Relaxed surfaces of Bi2O2Se (I4/mmm)

Miller indices refer to the conventional cell with roughly a = 3.9 Å, c = 12.2 Å. A slab's termination, or an adsorbate's site, needn't be the most stable one. Unless it was free, the lattice is the bulk crystal's, which may come from another functional.

A (001) slab (8 Bi, 8 O and 4 Se atoms), relaxed in r2SCAN+rVV10:
20
Lattice="3.8784 0 0 0 7.7568 0 0 0 26.6522" pbc="T T F"
Se 0 0 7.512
Bi 1.939 1.746 8.98
Bi 1.939 6.011 8.98
O 1.939 3.878 10.191
O 1.939 0 10.328
O 0 1.894 10.273
O 0 5.863 10.273
Bi 0 3.878 11.408
Bi 0 0 11.653
Se 1.939 1.939 13.326
Se 1.939 5.818 13.326
Bi 0 3.878 14.999
Bi 0 0 15.244
O 1.939 3.878 16.324
O 0 1.984 16.379
O 0 5.773 16.379
O 1.939 0 16.461
Bi 1.939 2.132 17.672
Bi 1.939 5.625 17.672
Se 0 3.878 19.14

A (001) slab with Se2 beyond the crystal's formula (8 Bi, 8 O and 6 Se atoms), relaxed in r2SCAN+rVV10:
22
Lattice="5.4849 0 0 0 5.4849 0 0 0 26.6522" pbc="T T F"
Se 4.969 0.516 7.012
Se 3.276 2.209 7.005
Bi 2.801 0.049 8.978
Bi 5.436 2.684 8.978
O 4.117 1.368 10.191
O 1.375 1.367 10.271
O 1.376 4.109 10.327
O 4.118 4.11 10.271
Bi 2.704 2.781 11.533
Bi 0.051 5.434 11.534
Se 2.742 0 13.326
Se 0 2.742 13.326
Bi 5.434 0.051 15.118
Bi 2.781 2.704 15.119
O 4.109 1.376 16.325
O 1.367 1.375 16.381
O 4.11 4.118 16.381
O 1.368 4.117 16.461
Bi 0.049 2.801 17.674
Bi 2.684 5.436 17.674
Se 2.209 3.276 19.647
Se 0.516 4.969 19.64
